Relaxed structures from a DFT study of gaseous hfac; name: the neutral radical of the hexafluoroacetylacetonato ligand

They can include metastable forms and fragments. An ion may have rearranged or come apart. Learned potentials proposed many of the starting structures.

The neutral form of the molecule with SMILES [O]C(=CC(=O)C(F)(F)F)C(F)(F)F (5 C, 6 F, 1 H and 2 O atoms, doublet), relaxed in ωB97X-D3(BJ):
14
pbc="F F F"
O 1.655 0.142 -0.265
C 0.816 0.105 0.61
C -0.626 0.024 0.407
C -1.368 -0.067 -0.852
O -2.583 -0.067 -0.829
C -0.645 -0.174 -2.225
F 0.175 -1.237 -2.24
F -1.541 -0.323 -3.198
F 0.067 0.935 -2.473
C 1.25 0.147 2.103
F 2.565 0.266 2.225
F 0.659 1.186 2.724
F 0.854 -0.98 2.726
H -1.276 0.043 1.287

The cation of the molecule with SMILES [O]C(=CC(=O)C(F)(F)F)C(F)(F)F (5 C, 6 F, 1 H and 2 O atoms, charge +1, singlet), relaxed in ωB97X-D3(BJ):
14
pbc="F F F"
O 1.606 1.307 0.287
C 0.826 0.634 0.879
C -0.6 0.435 0.32
C -0.762 0.228 -1.087
O -0.871 1.437 -0.856
C -0.782 -0.632 -2.38
F 0.425 -1.159 -2.489
F -1.7 -1.564 -2.205
F -1.067 0.142 -3.402
C 1.075 -0.116 2.214
F 2.325 -0.019 2.593
F 0.254 0.396 3.138
F 0.738 -1.401 2.005
H -1.468 0.311 0.983

The anion of the molecule with SMILES [O]C(=CC(=O)C(F)(F)F)C(F)(F)F (5 C, 6 F, 1 H and 2 O atoms, charge -1, singlet), relaxed in ωB97X-D3(BJ):
14
pbc="F F F"
O 2.346 -0.311 -0.357
C 1.378 0.206 0.201
C -0.012 -0.01 0.031
C -0.554 -0.925 -0.908
O 0 -1.676 -1.71
C -2.116 -0.991 -0.964
F -2.762 -0.271 -0.013
F -2.573 -0.538 -2.156
F -2.555 -2.263 -0.838
C 1.773 1.287 1.26
F 2.422 2.32 0.673
F 0.739 1.832 1.948
F 2.615 0.776 2.186
H -0.701 0.563 0.647

The neutral form of the molecule with SMILES O=C=CC(=O)C(F)(F)F (4 C, 3 F, 1 H and 2 O atoms, singlet), relaxed in ωB97X-D3(BJ):
10
pbc="F F F"
O 2.999 1.196 0.848
C 1.976 0.686 0.789
C 0.787 0.095 0.717
C 0.027 0.253 -0.513
O 0.367 0.878 -1.485
C -1.341 -0.485 -0.499
F -2.004 -0.308 -1.63
F -2.098 -0.038 0.52
F -1.152 -1.804 -0.312
H 0.439 -0.474 1.567

The cation of the molecule with SMILES O=C=CC(=O)C(F)(F)F (4 C, 3 F, 1 H and 2 O atoms, charge +1, doublet), relaxed in ωB97X-D3(BJ):
10
pbc="F F F"
O 2.916 1.13 1.137
C 1.897 0.685 1.026
C 0.62 0.135 0.868
C 0.111 0.115 -0.534
O 0.806 0.53 -1.421
C -1.318 -0.466 -0.7
F -1.693 -0.435 -1.952
F -2.14 0.263 0.061
F -1.305 -1.72 -0.238
H 0.105 -0.237 1.753

The anion of the molecule with SMILES O=C=CC(=O)C(F)(F)F (4 C, 3 F, 1 H and 2 O atoms, charge -1, doublet), relaxed in ωB97X-D3(BJ):
10
pbc="F F F"
O 1.638 -1.171 2.231
C 0.934 -0.749 1.341
C 1.057 0.349 0.475
C 0.121 0.689 -0.514
O 0.176 1.64 -1.3
C -1.147 -0.221 -0.655
F -1.951 0.212 -1.645
F -1.909 -0.241 0.461
F -0.848 -1.506 -0.953
H 1.93 0.998 0.559
